Relaxed surfaces of Ca2Rh3Zn (R-3m)

Miller indices refer to the conventional cell with roughly a = 5.5 Å, c = 12.6 Å. A slab's termination, or an adsorbate's site, needn't be the most stable one. Unless it was free, the lattice is the bulk crystal's, which may come from another functional.

A (0001) slab with O added as an adsorbate (Ca8ORh12Zn4), relaxed in RPBE with the first 15 atoms held:
25
Lattice="5.5296 0 0 0 9.5776 0 0 0 23.499" pbc="T T F"
Zn 0 9.568 6.351
Ca 2.765 1.674 6.796
Ca 0 6.297 6.816
Rh 0 1.665 8.291
Rh 1.409 8.736 8.327
Rh 4.12 8.736 8.327
Rh 1.414 3.998 8.393
Rh 4.116 3.998 8.393
Rh 2.765 6.357 8.368
Ca 2.765 1.604 10.028
Ca 0 6.371 9.986
Zn 0 3.214 10.499
Zn 2.765 7.96 10.5
Ca 2.765 4.803 11.013
Ca 0 9.57 10.971
Rh 1.421 2.472 12.648
Rh 4.128 2.455 12.638
Rh 0.026 4.72 12.71
Rh 1.441 7.201 12.7
Rh 4.093 7.211 12.685
Rh 2.773 9.527 12.677
O 5.513 6.39 13.854
Ca 0.014 0.057 14.196
Ca 2.863 4.811 14.242
Zn 2.779 1.609 14.659

A (0001) slab with O added as an adsorbate (Ca8ORh12Zn4), relaxed in RPBE with the first 15 atoms held:
25
Lattice="5.5296 0 0 0 9.5776 0 0 0 23.499" pbc="T T F"
Zn 0 9.568 6.351
Ca 2.765 1.674 6.796
Ca 0 6.297 6.816
Rh 0 1.665 8.291
Rh 1.409 8.736 8.327
Rh 4.12 8.736 8.327
Rh 1.414 3.998 8.393
Rh 4.116 3.998 8.393
Rh 2.765 6.357 8.368
Ca 2.765 1.604 10.028
Ca 0 6.371 9.986
Zn 0 3.214 10.499
Zn 2.765 7.96 10.5
Ca 2.765 4.803 11.013
Ca 0 9.57 10.971
Rh 0.206 4.817 12.445
Rh 2.761 0.056 12.604
Rh 1.329 2.395 12.693
Rh 4.222 2.374 12.681
Rh 4.063 7.303 12.652
Rh 1.449 7.195 12.776
O 5.383 7.031 14.172
Ca 0.004 9.371 14.295
Ca 3.865 5.04 14.354
Zn 2.793 1.705 14.672
